Relaxed crystal structures

Ra2BaWO6 (Fm-3m), relaxed in r2SCANh:
{"group": "Fm-3m", "cell": {"a": 8.898}, "sites": [["Ra", "8c", 0.25, 0.25, 0.25], ["Ba", "4a", 0, 0, 0], ["W", "4b", 0.5, 0.5, 0.5], ["O", "24e", 0.2844, 0, 0]]}

Ra2BaWO6 (I4/m), relaxed in r2SCAN:
{"group": "I4/m", "cell": {"a": 6.227, "c": 9.023}, "sites": [["Ra", "4d", 0, 0.5, 0.25], ["W", "2a", 0, 0, 0], ["Ba", "2b", 0, 0, 0.5], ["O", "4e", 0, 0, 0.215], ["O", "8h", 0.2697, 0.1528, 0]]}
